Relaxed structures: Zn on GaSb(110)

The contact is strained to fit the semiconductor's face, in one or more orientations, and the learned potential PET-MAD chose the terminations. DFT then relaxed each cell, with the semiconductor's middle held.

A periodic cell with two interfaces (Ga48Sb48Zn120), relaxed in r2SCAN:
216
Lattice="8.6722 0 0 0 12.2643 0 -1.5995 1.3377 42.9526" pbc="T T T"
Sb 2.168 1.533 1.084
Sb 6.504 1.533 1.084
Ga 0 6.132 1.084
Ga 4.336 6.132 1.084
Sb 2.168 7.665 1.084
Sb 6.504 7.665 1.084
Ga 0 12.264 1.084
Ga 4.336 12.264 1.084
Ga 2.168 3.066 3.252
Ga 6.504 3.066 3.252
Sb 0 4.599 3.252
Sb 4.336 4.599 3.252
Ga 2.168 9.198 3.252
Ga 6.504 9.198 3.252
Sb 0 10.731 3.252
Sb 4.336 10.731 3.252
Sb 2.168 1.533 5.42
Sb 6.504 1.533 5.42
Ga 0 6.132 5.42
Ga 4.336 6.132 5.42
Sb 2.168 7.665 5.42
Sb 6.504 7.665 5.42
Ga 0 12.264 5.42
Ga 4.336 12.264 5.42
Ga 2.169 3.081 7.585
Ga 6.505 3.081 7.585
Sb 0.004 4.607 7.585
Sb 4.34 4.608 7.586
Ga 2.164 9.173 7.616
Ga 6.5 9.173 7.616
Sb -0.006 10.704 7.56
Sb 4.33 10.704 7.56
Ga -0.026 12.31 9.649
Ga 4.31 12.31 9.649
Sb 2.135 1.555 9.753
Sb 6.471 1.555 9.753
Ga 0.03 6.12 9.766
Ga 4.366 6.12 9.767
Sb 2.197 7.651 9.813
Sb 6.534 7.651 9.814
Sb 0.019 10.797 11.824
Sb 4.356 10.797 11.824
Sb -0.054 4.562 11.923
Sb 4.282 4.561 11.924
Ga 2.156 9.197 12.016
Ga 6.492 9.197 12.016
Ga 2.168 2.904 12.072
Ga 6.504 2.904 12.072
Zn 1.087 7.492 13.879
Zn 5.423 7.492 13.879
Zn 0.931 12.384 13.851
Zn 5.267 12.384 13.851
Zn 3.121 1.438 14.132
Zn 7.458 1.438 14.132
Zn 3.261 6.139 14.052
Zn 7.597 6.139 14.052
Zn 0.987 2.553 14.573
Zn 5.323 2.554 14.572
Zn 1.082 5.044 14.631
Zn 5.418 5.044 14.631
Zn 3.238 8.621 14.646
Zn 7.574 8.621 14.647
Zn 1.001 9.93 14.589
Zn 5.337 9.93 14.589
Zn 3.04 11.307 14.968
Zn 7.376 11.307 14.968
Zn 3.205 3.784 15.327
Zn 7.541 3.784 15.327
Zn 2.093 6.843 16.55
Zn 6.429 6.843 16.55
Zn -0.022 0.775 16.704
Zn 4.314 0.775 16.705
Zn 2.123 2.044 16.95
Zn 6.459 2.044 16.95
Zn -0.054 5.561 16.919
Zn 4.282 5.561 16.919
Zn 2.165 9.308 17.022
Zn 6.501 9.308 17.022
Zn -0.003 10.56 17.032
Zn 4.333 10.56 17.032
Zn -0.013 8.001 17.612
Zn 4.323 8.001 17.612
Zn 2.105 4.491 17.797
Zn 6.441 4.491 17.797
Zn 2.145 11.847 17.77
Zn 6.481 11.847 17.77
Zn -0.012 3.119 17.9
Zn 4.324 3.119 17.901
Zn 3.119 1.41 19.447
Zn 7.455 1.409 19.447
Zn 3.201 6.25 19.38
Zn 7.537 6.25 19.38
Zn 0.999 9.994 19.417
Zn 5.335 9.994 19.418
Zn 3.167 8.743 19.839
Zn 7.503 8.743 19.839
Zn 1.022 12.404 20.112
Zn 5.358 12.404 20.112
Zn 1.018 5.085 20.231
Zn 5.354 5.085 20.231
Zn 1 7.534 20.234
Zn 5.336 7.534 20.234
Zn 3.169 3.82 20.29
Zn 7.505 3.82 20.289
Zn 3.212 11.162 20.453
Zn 7.548 11.162 20.453
Zn 0.979 2.545 20.609
Zn 5.315 2.545 20.609
Zn 1.936 9.248 22.158
Zn 6.272 9.248 22.157
Zn -0.251 12.921 22.33
Zn 4.084 12.921 22.329
Zn 1.925 4.246 22.615
Zn 6.261 4.246 22.614
Zn 1.916 6.705 22.625
Zn 6.252 6.706 22.626
Zn -0.237 7.961 22.577
Zn 4.099 7.961 22.577
Zn 1.945 11.662 22.727
Zn 6.281 11.662 22.727
Zn -0.229 3.051 22.97
Zn 4.107 3.05 22.971
Zn -0.169 10.394 23.262
Zn 4.167 10.394 23.262
Zn 1.979 1.789 23.483
Zn 6.316 1.789 23.482
Zn -0.263 5.532 23.454
Zn 4.073 5.532 23.452
Zn 2.942 8.642 24.921
Zn 7.278 8.641 24.921
Zn 0.771 7.316 25.114
Zn 5.107 7.316 25.113
Zn 0.76 12.306 25.067
Zn 5.097 12.306 25.066
Zn 2.894 3.765 25.239
Zn 7.231 3.765 25.239
Zn 2.921 11.088 25.473
Zn 7.257 11.088 25.474
Zn 0.7 2.502 25.746
Zn 5.037 2.502 25.744
Zn 2.936 6.219 25.905
Zn 7.272 6.218 25.906
Zn 0.788 9.822 25.98
Zn 5.124 9.822 25.979
Zn 2.896 1.226 26.179
Zn 7.232 1.226 26.179
Zn 0.774 4.968 26.387
Zn 5.109 4.967 26.386
Zn 1.916 7.976 27.566
Zn 6.252 7.977 27.566
Zn 2.018 3.207 27.946
Zn 6.354 3.207 27.945
Zn -0.241 11.676 27.906
Zn 4.095 11.676 27.906
Zn -0.23 6.722 28.247
Zn 4.106 6.722 28.247
Zn -0.293 9.199 28.313
Zn 4.043 9.199 28.312
Zn -0.231 1.859 28.481
Zn 4.105 1.859 28.48
Zn 1.889 10.394 28.632
Zn 6.225 10.394 28.633
Zn 1.924 12.873 28.724
Zn 6.26 12.872 28.724
Zn 1.967 5.649 28.948
Zn 6.303 5.649 28.947
Zn -0.2 4.335 29.04
Zn 4.136 4.335 29.041
Ga 2.792 7.271 30.889
Ga 7.128 7.271 30.889
Sb 0.652 8.917 30.942
Sb 4.988 8.917 30.942
Ga 2.699 1.42 30.996
Ga 7.035 1.42 30.996
Sb 0.526 2.988 31.229
Sb 4.862 2.988 31.229
Ga 0.553 10.506 33.11
Ga 4.889 10.506 33.11
Sb 2.719 12.048 33.11
Sb 7.055 12.048 33.109
Sb 2.726 5.977 33.234
Sb 7.062 5.977 33.233
Ga 0.547 4.491 33.387
Ga 4.883 4.49 33.387
Ga 2.743 1.286 35.324
Ga 7.08 1.285 35.324
Sb 0.558 9.039 35.344
Sb 4.894 9.039 35.344
Sb 0.575 2.822 35.41
Sb 4.911 2.822 35.41
Ga 2.726 7.52 35.387
Ga 7.063 7.519 35.387
Ga 0.568 4.404 37.532
Ga 4.905 4.404 37.532
Sb 2.737 5.937 37.532
Sb 7.073 5.937 37.532
Ga 0.568 10.536 37.532
Ga 4.905 10.536 37.532
Sb 2.737 12.069 37.532
Sb 7.073 12.069 37.532
Ga 2.737 1.338 39.7
Ga 7.073 1.338 39.7
Sb 0.568 2.871 39.7
Sb 4.905 2.871 39.7
Ga 2.737 7.47 39.7
Ga 7.073 7.47 39.7
Sb 0.568 9.003 39.7
Sb 4.905 9.003 39.7
Ga 0.568 4.404 41.869
Ga 4.905 4.404 41.869
Sb 2.737 5.937 41.869
Sb 7.073 5.937 41.869
Ga 0.568 10.536 41.869
Ga 4.905 10.536 41.869
Sb 2.737 12.069 41.869
Sb 7.073 12.069 41.869

A periodic cell with two interfaces (Ga48Sb48Zn108), relaxed in r2SCAN:
204
Lattice="4.3361 6.1322 0 -13.0083 6.1322 0 -2.958 -1.8424 41.3168" pbc="T T T"
Sb -2.168 1.533 1.084
Ga -13.008 6.132 1.084
Ga -8.672 6.132 1.084
Ga -4.336 6.132 1.084
Ga 0 6.132 1.084
Sb -10.84 7.665 1.084
Sb -6.504 7.665 1.084
Sb -2.168 7.665 1.084
Ga -6.504 3.066 3.252
Ga -2.168 3.066 3.252
Sb -8.672 4.599 3.252
Sb -4.336 4.599 3.252
Sb 0 4.599 3.252
Ga -10.84 9.198 3.252
Ga -6.504 9.198 3.252
Sb -8.672 10.731 3.252
Sb -2.168 1.533 5.42
Ga -13.008 6.132 5.42
Ga -8.672 6.132 5.42
Ga -4.336 6.132 5.42
Ga 0 6.132 5.42
Sb -10.84 7.665 5.42
Sb -6.504 7.665 5.42
Sb -2.168 7.665 5.42
Ga -6.523 3.092 7.582
Ga -2.153 3.055 7.608
Sb -8.697 4.62 7.615
Sb -4.328 4.593 7.596
Sb 0.022 4.58 7.557
Ga -10.833 9.161 7.622
Ga -6.509 9.174 7.629
Sb -8.671 10.714 7.583
Ga 0.019 6.167 9.647
Ga -13.009 6.104 9.743
Ga -4.355 6.141 9.748
Sb -2.159 7.644 9.714
Sb -2.145 1.537 9.798
Ga -8.727 6.157 9.791
Sb -6.524 7.644 9.84
Sb -10.891 7.698 9.859
Ga -6.464 3.045 11.872
Sb -8.661 4.529 11.914
Sb -4.268 4.614 11.937
Sb -0.058 4.832 11.9
Sb -8.666 10.654 11.898
Ga -2.077 3.063 12.01
Ga -6.469 9.059 12.135
Ga -10.961 9.273 12.072
Zn -0.871 6.345 14.042
Zn -11.602 7.929 14.149
Zn -1.283 2.069 14.236
Zn -13.11 5.884 14.151
Zn -6.456 7.295 14.189
Zn -3.625 6.703 14.269
Zn -7.979 5.325 14.389
Zn -6.433 2.532 14.473
Zn -5.371 4.88 14.477
Zn -4.805 9.145 14.709
Zn -3.871 2.247 14.797
Zn -9.043 7.617 14.84
Zn -2.382 4.426 14.87
Zn -10.58 5.649 14.909
Zn -7.549 9.639 14.897
Zn 0.214 4.013 15.043
Zn 1.73 6.116 14.952
Zn -10.153 9.944 14.973
Zn 0.007 1.183 16.565
Zn -6.55 4.198 16.747
Zn -3.903 3.892 16.914
Zn -9.163 4.558 16.922
Zn -5.074 6.254 16.908
Zn 0.193 5.645 17.131
Zn -2.438 5.939 17.093
Zn -7.713 6.594 17.062
Zn -3.616 8.289 17.052
Zn -6.256 8.615 17.113
Zn -2.634 1.529 17.176
Zn -5.344 1.856 17.166
Zn -1.217 3.554 17.245
Zn -11.837 4.957 17.191
Zn -10.404 6.994 17.246
Zn -8.9 9.006 17.18
Zn 1.43 3.198 17.272
Zn 2.92 5.312 17.333
Zn -3.769 6.871 19.348
Zn -6.656 2.808 19.419
Zn -9.285 3.141 19.428
Zn -5.208 4.822 19.372
Zn -7.833 5.154 19.385
Zn -2.802 0.079 19.508
Zn -1.354 2.12 19.491
Zn 0.086 4.167 19.545
Zn -10.475 5.508 19.513
Zn -1.127 6.551 19.494
Zn -6.376 7.198 19.465
Zn -9.022 7.543 19.519
Zn -7.576 9.593 19.509
Zn -4.034 2.479 19.557
Zn -2.578 4.496 19.579
Zn -13.139 5.872 19.551
Zn -11.71 7.894 19.554
Zn -10.241 9.945 19.551
Zn -7.974 2.217 21.728
Zn -0.057 1.187 21.823
Zn -2.729 1.537 21.841
Zn 1.37 3.216 21.848
Zn -9.17 4.593 21.818
Zn -5.082 6.269 21.777
Zn -7.716 6.611 21.786
Zn -6.28 8.67 21.841
Zn -8.956 9.004 21.819
Zn -1.528 -0.863 21.876
Zn -3.919 3.938 21.931
Zn -6.523 4.262 21.875
Zn -11.856 4.918 21.856
Zn 0.15 5.627 21.855
Zn -2.446 5.953 21.897
Zn -10.413 6.971 21.889
Zn -5.37 1.887 21.994
Zn -1.275 3.567 21.963
Zn -3.766 6.946 24.01
Zn -2.853 0.063 24.15
Zn -9.249 3.143 24.141
Zn -10.518 5.524 24.146
Zn -13.18 5.864 24.12
Zn -10.325 9.872 24.082
Zn -1.334 2.066 24.189
Zn -6.345 7.229 24.151
Zn -9.071 7.533 24.154
Zn -7.57 9.552 24.199
Zn -4.011 2.519 24.296
Zn -6.637 2.869 24.317
Zn 0.084 4.107 24.294
Zn -7.792 5.188 24.295
Zn -2.531 4.515 24.415
Zn -1.142 6.626 24.375
Zn -5.145 4.973 24.768
Zn -11.745 7.836 24.803
Zn -9.268 4.64 26.408
Zn -11.919 5.071 26.353
Zn -14.586 5.281 26.407
Zn -2.823 6.235 26.415
Zn -9.094 9.081 26.412
Zn -2.727 1.47 26.468
Zn 0.153 5.561 26.503
Zn -7.807 6.819 26.454
Zn -1.242 3.482 26.728
Zn -3.826 3.807 26.839
Zn -6.485 4.301 26.862
Zn -5.33 1.786 27.118
Zn -5.341 6.659 27.063
Zn -10.401 7.02 27.141
Zn -11.645 9.33 27.099
Zn -6.527 8.918 27.241
Zn -8.082 2.414 27.314
Zn -13.145 7.305 27.308
Ga -2.929 4.344 29.225
Ga -11.585 4.146 29.318
Ga -7.467 4.212 29.347
Ga 1.367 4.421 29.307
Sb -0.824 6.041 29.287
Sb -9.549 5.897 29.443
Sb -5.228 5.694 29.536
Sb -13.688 5.82 29.456
Sb -2.925 2.797 31.45
Sb -7.374 2.706 31.544
Sb -11.639 8.982 31.519
Ga -5.124 1.297 31.559
Ga -0.761 1.271 31.587
Ga -5.205 7.309 31.645
Ga -9.509 7.408 31.61
Sb -7.317 8.876 31.583
Ga -11.645 4.296 33.734
Ga -7.333 4.271 33.71
Ga -2.941 4.272 33.685
Ga 1.372 4.311 33.728
Sb -13.797 5.843 33.731
Sb -9.483 5.832 33.734
Sb -0.79 5.854 33.707
Sb -5.138 5.768 33.766
Ga -5.126 1.224 35.897
Ga -0.79 1.224 35.897
Sb -11.63 2.757 35.897
Sb -7.294 2.757 35.897
Sb -2.958 2.757 35.897
Ga -9.462 7.356 35.897
Ga -5.126 7.356 35.897
Sb -11.63 8.889 35.897
Sb -5.126 -0.309 38.065
Ga -11.63 4.29 38.065
Ga -7.294 4.29 38.065
Ga -2.958 4.29 38.065
Ga 1.378 4.29 38.065
Sb -13.798 5.823 38.065
Sb -9.462 5.823 38.065
Sb -5.126 5.823 38.065
Ga -5.126 1.224 40.233
Ga -0.79 1.224 40.233
Sb -11.63 2.757 40.233
Sb -7.294 2.757 40.233
Sb -2.958 2.757 40.233
Ga -9.462 7.356 40.233
Ga -5.126 7.356 40.233
Sb -11.63 8.889 40.233

A periodic cell with two interfaces (Ga48Sb48Zn108), relaxed in r2SCAN:
204
Lattice="4.3361 6.1322 0 -13.0083 6.1322 0 3.6185 -4.3424 41.2179" pbc="T T T"
Ga 0 0 1.084
Sb -2.168 1.533 1.084
Ga -8.672 6.132 1.084
Ga -4.336 6.132 1.084
Ga 0 6.132 1.084
Sb -10.84 7.665 1.084
Sb -6.504 7.665 1.084
Sb -2.168 7.665 1.084
Ga -6.504 3.066 3.252
Ga -2.168 3.066 3.252
Ga 2.168 3.066 3.252
Sb -8.672 4.599 3.252
Sb -4.336 4.599 3.252
Sb 0 4.599 3.252
Ga -6.504 9.198 3.252
Sb -8.672 10.731 3.252
Ga 0 0 5.42
Sb -2.168 1.533 5.42
Ga -8.672 6.132 5.42
Ga -4.336 6.132 5.42
Ga 0 6.132 5.42
Sb -10.84 7.665 5.42
Sb -6.504 7.665 5.42
Sb -2.168 7.665 5.42
Ga 2.185 3.034 7.62
Ga -6.515 3.097 7.57
Ga -2.142 3.051 7.619
Sb -8.68 4.632 7.623
Sb -4.318 4.585 7.573
Sb 0.032 4.583 7.561
Sb 4.35 4.582 7.574
Ga -6.491 9.181 7.629
Ga 0.024 -0.022 9.725
Ga -4.337 6.147 9.701
Ga 0.04 6.179 9.652
Sb -2.148 7.64 9.681
Sb -2.115 1.54 9.82
Sb 2.148 1.562 9.846
Ga -8.68 6.173 9.808
Sb -6.486 7.671 9.847
Ga -6.476 3.016 11.838
Sb -4.27 4.563 11.825
Sb 4.38 4.521 11.862
Sb -0.033 4.801 11.888
Sb -8.613 4.59 11.965
Ga -2.079 3.048 12.059
Ga 2.091 3.139 12.055
Ga -6.41 9.1 12.147
Zn -0.652 6.404 14.022
Zn 0.169 -0.283 14.128
Zn 1.653 1.755 14.141
Zn -3.367 6.767 14.218
Zn -6.214 7.304 14.207
Zn -1.023 2.084 14.283
Zn -6.149 2.591 14.357
Zn -5.067 4.93 14.374
Zn -7.693 5.29 14.424
Zn -3.571 2.285 14.612
Zn -10.33 5.599 14.831
Zn -4.514 9.095 14.81
Zn -7.305 9.615 14.835
Zn 3.104 3.771 14.902
Zn 0.493 4.058 14.887
Zn -2.163 4.54 14.867
Zn -8.787 7.565 14.903
Zn 2 6.116 14.978
Zn 0.27 1.091 16.55
Zn -6.299 4.152 16.555
Zn -4.787 6.251 16.746
Zn -3.65 3.839 16.844
Zn -5.096 1.793 16.942
Zn -8.897 4.552 16.905
Zn -0.955 3.471 17.02
Zn -2.407 1.48 17.137
Zn 0.425 5.589 17.099
Zn -7.416 6.553 17.112
Zn -5.976 8.58 17.073
Zn 1.457 -1.243 17.186
Zn 2.878 0.798 17.219
Zn 4.363 2.827 17.159
Zn 1.696 3.133 17.164
Zn -2.212 5.892 17.228
Zn -3.324 8.26 17.219
Zn 3.175 5.248 17.286
Zn -4.915 4.741 19.046
Zn -1.077 2.049 19.401
Zn -3.752 2.429 19.402
Zn -8.969 3.04 19.396
Zn 0.365 4.095 19.355
Zn -7.504 5.057 19.392
Zn -0.817 6.478 19.431
Zn -7.268 9.491 19.413
Zn 0.15 -0.327 19.509
Zn -2.526 0.014 19.492
Zn 1.555 1.709 19.47
Zn 3.046 3.741 19.491
Zn -2.305 4.428 19.537
Zn -10.179 5.431 19.455
Zn -6.029 7.078 19.454
Zn -8.724 7.459 19.465
Zn -6.34 2.738 19.589
Zn -3.457 6.781 19.563
Zn 4.501 2.7 21.725
Zn -0.838 3.406 21.704
Zn -8.746 4.407 21.708
Zn 1.598 -1.368 21.759
Zn 3.051 0.642 21.804
Zn 0.375 1.017 21.849
Zn -2.283 1.375 21.808
Zn -4.912 1.704 21.821
Zn 1.837 3.043 21.831
Zn 3.27 5.1 21.842
Zn 0.625 5.435 21.793
Zn -7.267 6.421 21.817
Zn -5.843 8.475 21.798
Zn -2.039 5.782 21.908
Zn -4.651 6.09 21.881
Zn -3.473 3.721 21.957
Zn -6.082 4.057 22.038
Zn -3.212 8.173 22.004
Zn 4.747 4.081 24.016
Zn 3.257 2.006 24.058
Zn -9.971 3.736 24.082
Zn -0.612 4.766 24.118
Zn -8.553 5.778 24.075
Zn -7.055 7.797 24.132
Zn -0.823 0.322 24.172
Zn -3.504 0.674 24.181
Zn 0.614 2.336 24.167
Zn -2.057 2.699 24.241
Zn 1.988 4.451 24.154
Zn -1.746 7.126 24.215
Zn -4.403 7.438 24.287
Zn -7.308 3.408 24.408
Zn -3.211 5.068 24.429
Zn -5.829 5.417 24.357
Zn 1.833 -0.047 24.602
Zn -4.675 3.02 24.688
Zn -0.816 -1.215 26.301
Zn 4.633 2.594 26.334
Zn 2.029 2.869 26.318
Zn -0.618 3.33 26.37
Zn -5.776 8.444 26.436
Zn -7.313 1.839 26.486
Zn -8.775 4.406 26.463
Zn -7.251 6.391 26.479
Zn -2.017 1.115 26.602
Zn -4.552 1.426 26.824
Zn 0.526 0.878 26.928
Zn -3.445 3.763 26.887
Zn -6.108 4.109 26.864
Zn -1.794 5.632 26.89
Zn 3.176 0.566 27.039
Zn -4.612 6.113 27.02
Zn 1.712 -1.477 27.136
Zn 0.93 5.207 27.238
Ga -5.032 7.835 29.092
Ga -0.671 1.722 29.168
Ga 3.527 1.897 29.173
Sb -7.207 3.314 29.256
Sb 1.357 3.516 29.338
Ga -5.163 1.623 29.392
Sb -2.93 3.122 29.407
Sb 5.803 3.291 29.386
Sb -0.704 0.239 31.415
Sb 3.567 0.303 31.372
Ga -7.263 4.913 31.413
Sb -5.057 6.383 31.372
Ga 1.452 -1.288 31.526
Ga -2.971 4.769 31.506
Ga 1.449 4.876 31.585
Sb -0.788 6.271 31.55
Ga -5.11 1.789 33.635
Ga -0.72 1.766 33.603
Ga 3.625 1.759 33.603
Sb -7.25 3.357 33.587
Ga -5.052 7.899 33.59
Sb 1.454 -2.832 33.654
Sb -2.912 3.272 33.662
Sb 1.458 3.291 33.672
Ga 1.45 -1.276 35.798
Sb -5.054 0.257 35.798
Sb -0.718 0.257 35.798
Sb 3.618 0.257 35.798
Ga -7.222 4.856 35.798
Ga -2.886 4.856 35.798
Ga 1.45 4.856 35.798
Sb -5.054 6.389 35.798
Sb 1.45 -2.809 37.966
Ga -5.054 1.79 37.966
Ga -0.718 1.79 37.966
Ga 3.618 1.79 37.966
Sb -7.222 3.323 37.966
Sb -2.886 3.323 37.966
Sb 1.45 3.323 37.966
Ga -5.054 7.922 37.966
Ga 1.45 -1.276 40.134
Sb -5.054 0.257 40.134
Sb -0.718 0.257 40.134
Sb 3.618 0.257 40.134
Ga -7.222 4.856 40.134
Ga -2.886 4.856 40.134
Ga 1.45 4.856 40.134
Sb -5.054 6.389 40.134
